Relaxed structures from a DFT study of acetylacetone (enol) adsorbed on hydroxylated rutile SnO2(110), with 4.7 terminal OH and 4.7 bridging OH per nm²

They can include metastable forms and reference structures, such as a clean host or a free molecule. Learned potentials proposed many of the starting structures, and made any amorphous part.

A slab (C5H32O110Sn48), relaxed in r2SCAN+rVV10 with the first 90 atoms held:
195
Lattice="11.7086 0 0 4.0184 10.9974 0 0 0 36" pbc="T T F"
H 0.828 0.143 5.003
H 3.453 1.976 5.006
H 6.062 3.806 5
H 8.692 5.643 5.003
H 11.317 7.475 5.007
H 13.927 9.304 5.001
O 2.922 1.295 5.444
O 5.537 3.125 5.444
O 8.164 4.962 5.444
O 10.786 6.794 5.445
O 13.402 8.622 5.445
O 4.319 10.459 5.444
H 6.565 1.755 5.693
H 9.187 3.588 5.692
H 11.807 5.422 5.694
H 2.718 7.256 5.695
H 5.341 9.089 5.694
H 7.963 10.921 5.693
O 7.095 1.01 6.107
O 9.716 2.843 6.107
O 12.337 4.676 6.109
O 3.249 6.51 6.108
O 5.871 8.343 6.108
O 8.492 10.176 6.108
O 9.669 0.12 7.24
O 12.29 1.953 7.241
O 3.202 3.786 7.242
O 5.824 5.619 7.24
O 8.445 7.452 7.241
O 11.066 9.284 7.242
Sn 2.659 1.777 7.392
Sn 5.279 3.61 7.392
Sn 7.901 5.443 7.391
Sn 10.522 7.275 7.392
Sn 13.143 9.109 7.392
Sn 4.056 10.942 7.392
Sn 8.5 1.793 7.465
Sn 11.122 3.626 7.466
Sn 2.034 5.459 7.466
Sn 4.655 7.292 7.465
Sn 7.277 9.125 7.465
Sn 9.898 10.958 7.466
O 4.719 1.633 7.638
O 7.339 3.466 7.635
O 9.961 5.299 7.638
O 12.582 7.132 7.638
O 3.494 8.965 7.635
O 6.116 10.798 7.637
O 7.262 0.776 8.745
O 9.883 2.609 8.745
O 12.504 4.442 8.746
O 3.417 6.274 8.745
O 6.038 8.107 8.745
O 8.659 9.94 8.746
O 11.658 0.071 9.449
O 2.571 1.904 9.449
O 5.192 3.738 9.449
O 7.813 5.571 9.449
O 10.434 7.403 9.45
O 13.056 9.236 9.45
Sn 1.314 0.911 10.747
O 5.114 1.058 10.712
Sn 3.936 2.744 10.747
O 7.735 2.891 10.712
Sn 6.556 4.577 10.747
O 10.356 4.724 10.713
Sn 9.178 6.41 10.747
O 12.977 6.557 10.713
Sn 11.799 8.243 10.747
O 3.89 8.39 10.713
Sn 14.42 10.076 10.748
O 6.511 10.223 10.714
Sn 7.173 0.904 10.802
Sn 9.794 2.737 10.802
Sn 12.415 4.57 10.802
Sn 3.328 6.403 10.802
Sn 5.949 8.236 10.802
Sn 8.57 10.069 10.803
O 9.226 0.759 10.857
O 11.847 2.592 10.857
O 2.76 4.425 10.857
O 5.381 6.258 10.858
O 8.002 8.091 10.858
O 10.623 9.924 10.857
O 2.657 1.782 12.054
O 5.278 3.615 12.054
O 7.899 5.448 12.054
O 10.52 7.28 12.055
O 13.141 9.114 12.055
O 4.054 10.947 12.054
O 7.122 0.978 12.847
O 9.742 2.81 12.847
O 12.367 4.643 12.848
O 8.517 10.139 12.848
O 3.279 6.475 12.85
O 5.899 8.307 12.851
O 9.641 0.165 14.041
O 12.26 1.996 14.043
O 3.175 3.832 14.043
O 5.797 5.662 14.043
O 8.417 7.496 14.046
O 11.041 9.33 14.043
Sn 5.844 0.013 14.15
Sn 11.693 0.019 14.102
Sn 2.605 1.853 14.098
Sn 5.228 3.685 14.098
Sn 7.849 5.518 14.097
Sn 10.471 7.353 14.098
Sn 13.093 9.184 14.103
O 4.665 1.699 14.191
Sn 8.466 1.846 14.154
O 7.287 3.531 14.19
Sn 11.087 3.679 14.151
O 9.908 5.365 14.192
Sn 13.71 5.514 14.159
O 12.53 7.198 14.189
Sn 4.622 7.344 14.16
O 3.442 9.03 14.195
Sn 7.239 9.177 14.161
O 6.062 10.864 14.188
O 12.452 4.511 15.448
O 8.616 10.012 15.448
O 7.211 0.849 15.45
O 9.831 2.684 15.452
O 3.366 6.354 15.462
O 5.984 8.177 15.461
O 11.596 0.146 16.161
O 2.512 1.985 16.151
O 5.138 3.816 16.152
O 7.759 5.641 16.152
O 10.385 7.481 16.153
O 13.008 9.314 16.161
O 12.916 6.616 17.241
O 6.462 10.293 17.212
O 5.065 1.122 17.263
O 7.681 2.953 17.269
O 10.305 4.784 17.268
O 3.846 8.453 17.304
Sn 1.28 0.957 17.432
Sn 3.898 2.793 17.427
Sn 6.518 4.63 17.431
Sn 9.146 6.458 17.423
Sn 11.766 8.292 17.437
Sn 7.123 0.975 17.505
Sn 9.743 2.808 17.509
Sn 12.367 4.641 17.501
Sn 3.273 6.477 17.526
Sn 5.903 8.316 17.526
Sn 8.516 10.142 17.501
Sn 14.387 10.123 17.453
O 7.985 8.129 17.65
O 9.198 0.801 17.673
O 11.819 2.634 17.668
O 2.732 4.464 17.654
O 5.353 6.304 17.686
O 10.593 9.967 17.672
O 2.693 1.735 18.79
O 5.31 3.564 18.781
O 7.932 5.403 18.784
O 10.544 7.238 18.795
O 13.167 9.066 18.8
O 4.092 10.908 18.8
H 3.23 0.97 19.175
H 5.847 2.818 19.187
H 8.459 4.648 19.19
H 11.076 6.491 19.202
H 13.691 8.302 19.207
H 4.63 10.172 19.226
O 5.767 8.914 19.444
O 8.202 10.605 19.45
O 6.857 1.452 19.463
O 9.462 3.287 19.463
O 12.113 5.134 19.451
O 2.904 6.919 19.46
H 2.316 6.238 19.826
H 7.537 9.974 19.78
H 6.333 0.762 19.893
H 8.912 2.605 19.876
H 11.626 4.436 19.912
H 5.623 8.183 20.087
H 8.078 7.375 20.807
H 4.189 2.297 21.142
H 4.385 5.808 21.14
O 5.582 6.798 21.119
O 4.016 4.88 21.34
C 6.539 6.057 21.471
H 8.69 5.899 21.602
C 7.906 6.655 21.608
C 5.049 4.152 21.69
C 6.318 4.686 21.772
C 4.729 2.733 21.986
H 7.143 4.051 22.06
H 5.625 2.154 22.192
H 7.953 7.196 22.557
H 4.056 2.683 22.846

A slab (C5H32O110Sn48), relaxed in r2SCAN+rVV10 with the first 90 atoms held:
195
Lattice="11.7086 0 0 4.0184 10.9974 0 0 0 36" pbc="T T F"
H 0.828 0.143 5.003
H 3.453 1.976 5.006
H 6.062 3.806 5
H 8.692 5.643 5.003
H 11.317 7.475 5.007
H 13.927 9.304 5.001
O 2.922 1.295 5.444
O 5.537 3.125 5.444
O 8.164 4.962 5.444
O 10.786 6.794 5.445
O 13.402 8.622 5.445
O 4.319 10.459 5.444
H 6.565 1.755 5.693
H 9.187 3.588 5.692
H 11.807 5.422 5.694
H 2.718 7.256 5.695
H 5.341 9.089 5.694
H 7.963 10.921 5.693
O 7.095 1.01 6.107
O 9.716 2.843 6.107
O 12.337 4.676 6.109
O 3.249 6.51 6.108
O 5.871 8.343 6.108
O 8.492 10.176 6.108
O 9.669 0.12 7.24
O 12.29 1.953 7.241
O 3.202 3.786 7.242
O 5.824 5.619 7.24
O 8.445 7.452 7.241
O 11.066 9.284 7.242
Sn 2.659 1.777 7.392
Sn 5.279 3.61 7.392
Sn 7.901 5.443 7.391
Sn 10.522 7.275 7.392
Sn 13.143 9.109 7.392
Sn 4.056 10.942 7.392
Sn 8.5 1.793 7.465
Sn 11.122 3.626 7.466
Sn 2.034 5.459 7.466
Sn 4.655 7.292 7.465
Sn 7.277 9.125 7.465
Sn 9.898 10.958 7.466
O 4.719 1.633 7.638
O 7.339 3.466 7.635
O 9.961 5.299 7.638
O 12.582 7.132 7.638
O 3.494 8.965 7.635
O 6.116 10.798 7.637
O 7.262 0.776 8.745
O 9.883 2.609 8.745
O 12.504 4.442 8.746
O 3.417 6.274 8.745
O 6.038 8.107 8.745
O 8.659 9.94 8.746
O 11.658 0.071 9.449
O 2.571 1.904 9.449
O 5.192 3.738 9.449
O 7.813 5.571 9.449
O 10.434 7.403 9.45
O 13.056 9.236 9.45
Sn 1.314 0.911 10.747
O 5.114 1.058 10.712
Sn 3.936 2.744 10.747
O 7.735 2.891 10.712
Sn 6.556 4.577 10.747
O 10.356 4.724 10.713
Sn 9.178 6.41 10.747
O 12.977 6.557 10.713
Sn 11.799 8.243 10.747
O 3.89 8.39 10.713
Sn 14.42 10.076 10.748
O 6.511 10.223 10.714
Sn 7.173 0.904 10.802
Sn 9.794 2.737 10.802
Sn 12.415 4.57 10.802
Sn 3.328 6.403 10.802
Sn 5.949 8.236 10.802
Sn 8.57 10.069 10.803
O 9.226 0.759 10.857
O 11.847 2.592 10.857
O 2.76 4.425 10.857
O 5.381 6.258 10.858
O 8.002 8.091 10.858
O 10.623 9.924 10.857
O 2.657 1.782 12.054
O 5.278 3.615 12.054
O 7.899 5.448 12.054
O 10.52 7.28 12.055
O 13.141 9.114 12.055
O 4.054 10.947 12.054
O 7.125 0.977 12.849
O 12.365 4.641 12.849
O 3.276 6.474 12.847
O 5.898 8.31 12.847
O 8.52 10.143 12.848
O 9.744 2.809 12.85
O 9.642 0.166 14.044
O 12.263 1.997 14.042
O 3.176 3.831 14.045
O 5.799 5.665 14.041
O 8.417 7.497 14.041
O 11.038 9.329 14.044
Sn 11.695 0.02 14.099
Sn 2.607 1.853 14.098
Sn 5.23 3.687 14.099
Sn 7.851 5.519 14.102
Sn 4.621 7.345 14.15
Sn 10.47 7.351 14.102
Sn 13.091 9.185 14.099
Sn 5.846 0.014 14.154
O 4.667 1.7 14.191
Sn 8.468 1.848 14.16
O 7.288 3.532 14.19
Sn 11.087 3.678 14.158
O 9.909 5.364 14.193
Sn 13.706 5.511 14.157
O 12.529 7.198 14.189
O 3.442 9.031 14.191
Sn 7.243 9.178 14.152
O 6.064 10.863 14.19
O 3.372 6.347 15.447
O 5.988 8.181 15.45
O 7.212 0.848 15.453
O 9.834 2.687 15.462
O 12.453 4.511 15.456
O 8.607 10.014 15.451
O 11.604 0.152 16.155
O 2.516 1.977 16.153
O 5.145 3.816 16.154
O 7.764 5.647 16.161
O 10.374 7.479 16.159
O 12.999 9.319 16.153
O 12.929 6.627 17.22
O 5.06 1.117 17.257
O 7.68 2.952 17.254
O 10.314 4.79 17.285
O 3.841 8.454 17.263
O 6.458 10.285 17.271
Sn 1.278 0.964 17.434
Sn 3.906 2.793 17.422
Sn 6.525 4.626 17.442
Sn 9.145 6.457 17.448
Sn 11.765 8.291 17.43
Sn 14.383 10.127 17.431
Sn 7.124 0.978 17.51
Sn 9.742 2.814 17.525
Sn 12.369 4.65 17.516
Sn 3.275 6.477 17.501
Sn 5.9 8.307 17.504
Sn 8.521 10.141 17.507
O 9.2 0.802 17.667
O 11.825 2.64 17.687
O 2.74 4.464 17.652
O 5.351 6.301 17.669
O 7.975 8.134 17.669
O 10.596 9.966 17.664
O 2.691 1.742 18.787
O 5.303 3.569 18.794
O 7.926 5.404 18.799
O 10.556 7.246 18.797
O 13.177 9.066 18.79
O 4.087 10.897 18.787
H 3.218 0.989 19.195
H 5.836 2.816 19.2
H 8.45 4.645 19.213
H 11.096 6.509 19.216
H 13.715 8.306 19.179
H 4.62 10.148 19.191
O 12.22 5.239 19.442
O 6.833 1.457 19.452
O 9.437 3.313 19.453
O 2.972 6.943 19.45
O 5.632 8.775 19.462
O 8.247 10.621 19.461
H 2.328 6.304 19.801
H 6.316 0.765 19.888
H 9.025 2.585 19.941
H 5.1 8.083 19.881
H 7.712 9.933 19.883
H 11.964 4.533 20.063
H 2.688 3.6 20.781
H 14.212 9.779 21.181
H 11.024 2.6 21.287
O 11.877 3.203 21.322
O 10.32 1.325 21.418
C 1.159 2.372 21.585
C 11.277 0.548 21.656
C 2.497 3.008 21.679
H 4.185 9.471 21.721
C 0.908 1.034 21.762
H 3.285 2.267 21.795
C 15.007 10.089 21.858
H 1.723 0.356 21.967
H 2.515 3.691 22.531
H 14.642 9.945 22.879

A slab (C5H32O110Sn48), relaxed in r2SCAN+rVV10 with the first 90 atoms held:
195
Lattice="11.7086 0 0 4.0184 10.9974 0 0 0 36" pbc="T T F"
H 0.828 0.143 5.003
H 3.453 1.976 5.006
H 6.062 3.806 5
H 8.692 5.643 5.003
H 11.317 7.475 5.007
H 13.927 9.304 5.001
O 2.922 1.295 5.444
O 5.537 3.125 5.444
O 8.164 4.962 5.444
O 10.786 6.794 5.445
O 13.402 8.622 5.445
O 4.319 10.459 5.444
H 6.565 1.755 5.693
H 9.187 3.588 5.692
H 11.807 5.422 5.694
H 2.718 7.256 5.695
H 5.341 9.089 5.694
H 7.963 10.921 5.693
O 7.095 1.01 6.107
O 9.716 2.843 6.107
O 12.337 4.676 6.109
O 3.249 6.51 6.108
O 5.871 8.343 6.108
O 8.492 10.176 6.108
O 9.669 0.12 7.24
O 12.29 1.953 7.241
O 3.202 3.786 7.242
O 5.824 5.619 7.24
O 8.445 7.452 7.241
O 11.066 9.284 7.242
Sn 2.659 1.777 7.392
Sn 5.279 3.61 7.392
Sn 7.901 5.443 7.391
Sn 10.522 7.275 7.392
Sn 13.143 9.109 7.392
Sn 4.056 10.942 7.392
Sn 8.5 1.793 7.465
Sn 11.122 3.626 7.466
Sn 2.034 5.459 7.466
Sn 4.655 7.292 7.465
Sn 7.277 9.125 7.465
Sn 9.898 10.958 7.466
O 4.719 1.633 7.638
O 7.339 3.466 7.635
O 9.961 5.299 7.638
O 12.582 7.132 7.638
O 3.494 8.965 7.635
O 6.116 10.798 7.637
O 7.262 0.776 8.745
O 9.883 2.609 8.745
O 12.504 4.442 8.746
O 3.417 6.274 8.745
O 6.038 8.107 8.745
O 8.659 9.94 8.746
O 11.658 0.071 9.449
O 2.571 1.904 9.449
O 5.192 3.738 9.449
O 7.813 5.571 9.449
O 10.434 7.403 9.45
O 13.056 9.236 9.45
Sn 1.314 0.911 10.747
O 5.114 1.058 10.712
Sn 3.936 2.744 10.747
O 7.735 2.891 10.712
Sn 6.556 4.577 10.747
O 10.356 4.724 10.713
Sn 9.178 6.41 10.747
O 12.977 6.557 10.713
Sn 11.799 8.243 10.747
O 3.89 8.39 10.713
Sn 14.42 10.076 10.748
O 6.511 10.223 10.714
Sn 7.173 0.904 10.802
Sn 9.794 2.737 10.802
Sn 12.415 4.57 10.802
Sn 3.328 6.403 10.802
Sn 5.949 8.236 10.802
Sn 8.57 10.069 10.803
O 9.226 0.759 10.857
O 11.847 2.592 10.857
O 2.76 4.425 10.857
O 5.381 6.258 10.858
O 8.002 8.091 10.858
O 10.623 9.924 10.857
O 2.657 1.782 12.054
O 5.278 3.615 12.054
O 7.899 5.448 12.054
O 10.52 7.28 12.055
O 13.141 9.114 12.055
O 4.054 10.947 12.054
O 7.124 0.976 12.847
O 9.745 2.809 12.848
O 12.367 4.642 12.848
O 3.279 6.474 12.85
O 5.9 8.307 12.849
O 8.52 10.14 12.848
O 9.642 0.165 14.041
O 12.264 1.998 14.043
O 3.177 3.831 14.045
O 5.798 5.662 14.047
O 8.418 7.496 14.046
O 11.04 9.329 14.044
Sn 11.696 0.019 14.098
Sn 2.609 1.853 14.098
Sn 5.23 3.685 14.1
Sn 7.851 5.518 14.101
Sn 10.471 7.351 14.099
Sn 13.093 9.184 14.098
Sn 5.846 0.012 14.152
O 4.668 1.698 14.19
Sn 8.467 1.846 14.154
O 7.289 3.531 14.191
Sn 11.089 3.679 14.153
O 9.91 5.364 14.191
Sn 13.71 5.513 14.159
O 12.53 7.197 14.19
Sn 4.622 7.344 14.158
O 3.444 9.03 14.189
Sn 7.242 9.177 14.158
O 6.065 10.864 14.189
O 7.21 0.851 15.451
O 9.832 2.686 15.453
O 12.451 4.515 15.453
O 3.366 6.351 15.458
O 5.987 8.18 15.456
O 8.614 10.014 15.451
O 11.606 0.148 16.151
O 2.522 1.982 16.154
O 5.144 3.81 16.158
O 7.766 5.641 16.159
O 10.384 7.474 16.156
O 13.007 9.312 16.15
O 6.466 10.287 17.243
O 5.066 1.12 17.271
O 7.685 2.953 17.273
O 10.306 4.784 17.28
O 12.925 6.616 17.259
O 3.845 8.452 17.274
Sn 1.286 0.958 17.428
Sn 3.904 2.794 17.437
Sn 6.524 4.628 17.437
Sn 9.148 6.459 17.439
Sn 11.77 8.29 17.428
Sn 14.391 10.124 17.433
Sn 7.126 0.974 17.507
Sn 9.747 2.805 17.509
Sn 12.369 4.641 17.511
Sn 3.278 6.476 17.52
Sn 5.901 8.309 17.518
Sn 8.521 10.139 17.507
O 9.2 0.798 17.656
O 11.824 2.633 17.666
O 2.736 4.465 17.66
O 5.358 6.301 17.668
O 7.981 8.13 17.657
O 10.598 9.964 17.669
O 2.69 1.738 18.794
O 5.309 3.577 18.796
O 7.932 5.408 18.8
O 10.554 7.25 18.798
O 13.169 9.079 18.776
O 4.087 10.918 18.78
H 3.223 0.99 19.2
H 5.838 2.832 19.207
H 8.458 4.664 19.213
H 11.087 6.51 19.217
H 13.69 8.34 19.216
H 4.616 10.186 19.224
O 5.7 8.857 19.449
O 6.861 1.451 19.462
O 9.476 3.244 19.47
O 12.118 5.13 19.459
O 3 6.96 19.458
O 8.249 10.604 19.46
H 6.311 0.774 19.882
H 8.891 2.575 19.857
H 11.603 4.449 19.914
H 2.437 6.304 19.895
H 7.661 9.944 19.861
H 5.165 8.253 19.981
H 10.704 9.404 20.73
H 11.187 1.742 20.955
H 0.893 0.787 21.48
O 3.61 9.643 21.535
O 13.107 8.529 21.641
H 14.117 8.713 21.593
C 14.751 10.76 21.637
C 11.557 1.016 21.682
C 11.074 9.724 21.709
C 12.558 9.725 21.698
C 13.331 10.861 21.719
H 8.835 0.832 21.779
H 10.675 10.711 21.937
H 10.705 9.002 22.439
H 11.472 1.472 22.672

A slab (C5H32O110Sn48), relaxed in r2SCAN+rVV10 with the first 90 atoms held:
195
Lattice="11.7086 0 0 4.0184 10.9974 0 0 0 36" pbc="T T F"
H 0.828 0.143 5.003
H 3.453 1.976 5.006
H 6.062 3.806 5
H 8.692 5.643 5.003
H 11.317 7.475 5.007
H 13.927 9.304 5.001
O 2.922 1.295 5.444
O 5.537 3.125 5.444
O 8.164 4.962 5.444
O 10.786 6.794 5.445
O 13.402 8.622 5.445
O 4.319 10.459 5.444
H 6.565 1.755 5.693
H 9.187 3.588 5.692
H 11.807 5.422 5.694
H 2.718 7.256 5.695
H 5.341 9.089 5.694
H 7.963 10.921 5.693
O 7.095 1.01 6.107
O 9.716 2.843 6.107
O 12.337 4.676 6.109
O 3.249 6.51 6.108
O 5.871 8.343 6.108
O 8.492 10.176 6.108
O 9.669 0.12 7.24
O 12.29 1.953 7.241
O 3.202 3.786 7.242
O 5.824 5.619 7.24
O 8.445 7.452 7.241
O 11.066 9.284 7.242
Sn 2.659 1.777 7.392
Sn 5.279 3.61 7.392
Sn 7.901 5.443 7.391
Sn 10.522 7.275 7.392
Sn 13.143 9.109 7.392
Sn 4.056 10.942 7.392
Sn 8.5 1.793 7.465
Sn 11.122 3.626 7.466
Sn 2.034 5.459 7.466
Sn 4.655 7.292 7.465
Sn 7.277 9.125 7.465
Sn 9.898 10.958 7.466
O 4.719 1.633 7.638
O 7.339 3.466 7.635
O 9.961 5.299 7.638
O 12.582 7.132 7.638
O 3.494 8.965 7.635
O 6.116 10.798 7.637
O 7.262 0.776 8.745
O 9.883 2.609 8.745
O 12.504 4.442 8.746
O 3.417 6.274 8.745
O 6.038 8.107 8.745
O 8.659 9.94 8.746
O 11.658 0.071 9.449
O 2.571 1.904 9.449
O 5.192 3.738 9.449
O 7.813 5.571 9.449
O 10.434 7.403 9.45
O 13.056 9.236 9.45
Sn 1.314 0.911 10.747
O 5.114 1.058 10.712
Sn 3.936 2.744 10.747
O 7.735 2.891 10.712
Sn 6.556 4.577 10.747
O 10.356 4.724 10.713
Sn 9.178 6.41 10.747
O 12.977 6.557 10.713
Sn 11.799 8.243 10.747
O 3.89 8.39 10.713
Sn 14.42 10.076 10.748
O 6.511 10.223 10.714
Sn 7.173 0.904 10.802
Sn 9.794 2.737 10.802
Sn 12.415 4.57 10.802
Sn 3.328 6.403 10.802
Sn 5.949 8.236 10.802
Sn 8.57 10.069 10.803
O 9.226 0.759 10.857
O 11.847 2.592 10.857
O 2.76 4.425 10.857
O 5.381 6.258 10.858
O 8.002 8.091 10.858
O 10.623 9.924 10.857
O 2.657 1.782 12.054
O 5.278 3.615 12.054
O 7.899 5.448 12.054
O 10.52 7.28 12.055
O 13.141 9.114 12.055
O 4.054 10.947 12.054
O 7.123 0.975 12.849
O 9.743 2.808 12.849
O 12.364 4.641 12.848
O 3.277 6.475 12.848
O 5.898 8.308 12.847
O 8.521 10.141 12.849
O 9.642 0.164 14.046
O 12.262 1.998 14.044
O 3.174 3.83 14.041
O 5.796 5.664 14.042
O 8.418 7.496 14.044
O 11.039 9.329 14.046
Sn 11.694 0.02 14.101
Sn 2.607 1.852 14.099
Sn 5.228 3.685 14.097
Sn 7.85 5.518 14.098
Sn 10.471 7.351 14.1
Sn 13.092 9.184 14.101
Sn 5.845 0.014 14.159
O 4.665 1.698 14.189
Sn 8.465 1.846 14.158
O 7.287 3.532 14.19
Sn 11.086 3.678 14.157
O 9.909 5.365 14.19
Sn 13.707 5.511 14.152
O 12.53 7.197 14.192
Sn 4.62 7.344 14.154
O 3.442 9.03 14.19
Sn 7.242 9.178 14.153
O 6.063 10.863 14.191
O 7.211 0.852 15.457
O 9.832 2.682 15.455
O 12.454 4.518 15.454
O 3.363 6.348 15.452
O 5.986 8.183 15.451
O 8.606 10.013 15.453
O 5.137 3.814 16.148
O 11.608 0.145 16.158
O 2.516 1.98 16.156
O 7.763 5.645 16.152
O 10.386 7.476 16.157
O 13.006 9.308 16.158
O 5.06 1.119 17.257
O 7.687 2.954 17.265
O 10.305 4.786 17.259
O 12.928 6.618 17.285
O 3.836 8.451 17.264
O 6.459 10.283 17.271
Sn 1.282 0.959 17.439
Sn 3.903 2.792 17.431
Sn 6.525 4.625 17.428
Sn 9.146 6.458 17.432
Sn 11.765 8.293 17.438
Sn 14.386 10.127 17.437
Sn 7.119 0.977 17.519
Sn 9.742 2.809 17.515
Sn 12.364 4.64 17.511
Sn 3.281 6.473 17.508
Sn 5.898 8.307 17.507
Sn 8.52 10.14 17.51
O 9.199 0.801 17.668
O 11.82 2.631 17.662
O 2.731 4.467 17.674
O 5.356 6.299 17.655
O 7.974 8.13 17.665
O 10.598 9.963 17.655
O 2.686 1.75 18.794
O 5.304 3.586 18.769
O 7.925 5.419 18.79
O 10.549 7.24 18.797
O 13.171 9.077 18.798
O 4.086 10.905 18.798
H 3.224 1.026 19.233
H 5.825 2.845 19.205
H 8.446 4.676 19.222
H 11.079 6.494 19.207
H 13.699 8.335 19.213
H 4.615 10.156 19.205
O 6.849 1.467 19.456
O 9.499 3.319 19.458
O 12.08 5.087 19.467
O 3.049 6.967 19.463
O 5.614 8.758 19.461
O 8.279 10.624 19.453
H 5.024 8.093 19.847
H 6.252 0.841 19.895
H 8.956 2.671 19.929
H 11.476 4.433 19.852
H 2.568 6.268 19.927
H 7.779 9.942 19.921
H 2.039 3.551 20.833
H 6.939 6.533 20.852
O 4.716 2.414 21.422
H 6.096 3.105 21.395
O 6.695 3.934 21.443
C 3.979 3.396 21.679
C 5.867 4.926 21.711
C 2.495 3.208 21.767
C 6.512 6.258 21.821
H 2.255 2.155 21.901
C 4.521 4.706 21.856
H 3.87 5.538 22.085
H 5.802 7.021 22.132
H 7.338 6.213 22.534
H 2.068 3.805 22.575

A slab (C5H32O110Sn48), relaxed in r2SCAN+rVV10 with the first 90 atoms held:
195
Lattice="11.7086 0 0 4.0184 10.9974 0 0 0 36" pbc="T T F"
H 0.828 0.143 5.003
H 3.453 1.976 5.006
H 6.062 3.806 5
H 8.692 5.643 5.003
H 11.317 7.475 5.007
H 13.927 9.304 5.001
O 2.922 1.295 5.444
O 5.537 3.125 5.444
O 8.164 4.962 5.444
O 10.786 6.794 5.445
O 13.402 8.622 5.445
O 4.319 10.459 5.444
H 6.565 1.755 5.693
H 9.187 3.588 5.692
H 11.807 5.422 5.694
H 2.718 7.256 5.695
H 5.341 9.089 5.694
H 7.963 10.921 5.693
O 7.095 1.01 6.107
O 9.716 2.843 6.107
O 12.337 4.676 6.109
O 3.249 6.51 6.108
O 5.871 8.343 6.108
O 8.492 10.176 6.108
O 9.669 0.12 7.24
O 12.29 1.953 7.241
O 3.202 3.786 7.242
O 5.824 5.619 7.24
O 8.445 7.452 7.241
O 11.066 9.284 7.242
Sn 2.659 1.777 7.392
Sn 5.279 3.61 7.392
Sn 7.901 5.443 7.391
Sn 10.522 7.275 7.392
Sn 13.143 9.109 7.392
Sn 4.056 10.942 7.392
Sn 8.5 1.793 7.465
Sn 11.122 3.626 7.466
Sn 2.034 5.459 7.466
Sn 4.655 7.292 7.465
Sn 7.277 9.125 7.465
Sn 9.898 10.958 7.466
O 4.719 1.633 7.638
O 7.339 3.466 7.635
O 9.961 5.299 7.638
O 12.582 7.132 7.638
O 3.494 8.965 7.635
O 6.116 10.798 7.637
O 7.262 0.776 8.745
O 9.883 2.609 8.745
O 12.504 4.442 8.746
O 3.417 6.274 8.745
O 6.038 8.107 8.745
O 8.659 9.94 8.746
O 11.658 0.071 9.449
O 2.571 1.904 9.449
O 5.192 3.738 9.449
O 7.813 5.571 9.449
O 10.434 7.403 9.45
O 13.056 9.236 9.45
Sn 1.314 0.911 10.747
O 5.114 1.058 10.712
Sn 3.936 2.744 10.747
O 7.735 2.891 10.712
Sn 6.556 4.577 10.747
O 10.356 4.724 10.713
Sn 9.178 6.41 10.747
O 12.977 6.557 10.713
Sn 11.799 8.243 10.747
O 3.89 8.39 10.713
Sn 14.42 10.076 10.748
O 6.511 10.223 10.714
Sn 7.173 0.904 10.802
Sn 9.794 2.737 10.802
Sn 12.415 4.57 10.802
Sn 3.328 6.403 10.802
Sn 5.949 8.236 10.802
Sn 8.57 10.069 10.803
O 9.226 0.759 10.857
O 11.847 2.592 10.857
O 2.76 4.425 10.857
O 5.381 6.258 10.858
O 8.002 8.091 10.858
O 10.623 9.924 10.857
O 2.657 1.782 12.054
O 5.278 3.615 12.054
O 7.899 5.448 12.054
O 10.52 7.28 12.055
O 13.141 9.114 12.055
O 4.054 10.947 12.054
O 7.119 0.969 12.86
O 9.737 2.801 12.85
O 12.376 4.647 12.852
O 3.292 6.475 12.867
O 5.901 8.298 12.867
O 8.521 10.136 12.863
Sn 11.698 0.015 14.095
O 9.64 0.166 14.096
Sn 2.61 1.849 14.096
Sn 8.46 1.842 14.147
O 12.263 2.001 14.081
Sn 5.231 3.68 14.097
Sn 11.088 3.678 14.109
O 3.175 3.83 14.092
Sn 7.852 5.516 14.099
Sn 13.72 5.516 14.144
O 5.795 5.66 14.114
Sn 10.479 7.343 14.103
O 8.428 7.493 14.114
Sn 13.095 9.179 14.101
O 11.04 9.323 14.106
Sn 5.844 0.008 14.158
O 4.666 1.696 14.242
O 7.289 3.528 14.231
O 9.914 5.358 14.23
O 12.535 7.191 14.234
Sn 4.62 7.344 14.182
O 3.443 9.029 14.232
Sn 7.243 9.174 14.162
O 6.066 10.864 14.237
O 7.205 0.867 15.487
O 9.831 2.727 15.463
O 12.425 4.536 15.467
O 3.322 6.352 15.52
O 5.994 8.177 15.487
O 8.617 10.019 15.49
O 11.599 0.164 16.179
O 2.504 2.008 16.196
O 5.143 3.8 16.196
O 7.806 5.599 16.201
O 10.445 7.4 16.224
O 13.014 9.272 16.198
O 3.841 8.454 17.302
O 6.47 10.282 17.297
Sn 1.289 0.937 17.44
O 5.088 1.124 17.389
O 7.708 2.972 17.395
Sn 7.139 0.968 17.522
Sn 3.911 2.785 17.454
Sn 9.755 2.782 17.473
Sn 6.51 4.639 17.457
Sn 12.38 4.593 17.466
Sn 9.135 6.467 17.47
Sn 5.902 8.306 17.527
Sn 11.774 8.302 17.487
Sn 8.524 10.14 17.528
Sn 14.397 10.123 17.451
O 10.328 4.773 17.591
Sn 3.283 6.482 17.573
O 12.885 6.566 17.577
O 9.215 0.805 17.694
O 5.353 6.3 17.708
O 7.978 8.133 17.72
O 11.816 2.619 17.796
O 2.714 4.45 17.832
O 10.603 9.972 17.764
O 2.722 1.691 18.847
O 4.102 10.902 18.844
O 5.293 3.589 18.872
O 7.87 5.481 18.872
O 10.491 7.316 18.914
O 13.174 9.113 18.859
H 3.261 0.918 19.215
H 4.639 10.13 19.212
H 5.828 2.856 19.268
H 13.734 8.398 19.274
H 8.346 4.78 19.354
O 7.025 1.486 19.532
O 3.188 7.101 19.529
H 10.036 7.958 19.478
O 5.637 8.802 19.496
O 8.204 10.528 19.518
O 9.208 2.996 19.637
H 8.464 2.338 19.797
H 7.545 9.885 19.829
H 2.086 3.328 19.938
O 12.114 4.527 19.853
H 5.024 8.149 19.872
H 6.675 0.759 20.061
H 2.745 6.508 20.142
H 9.918 2.882 20.311
H 12.065 5.407 20.284
C 13.028 3.751 20.601
H 1.188 0.554 21.115
C 12.341 2.557 21.272
O 11.136 2.532 21.406
H 2.553 1.577 21.575
C 2.014 4.657 21.614
C 1.488 1.416 21.719
H 3.924 3.731 21.661
O 13.297 5.792 21.717
C 3.201 4.158 22.363
H 1.261 1.174 22.758
H 3.651 4.978 22.916
H 2.912 3.364 23.055
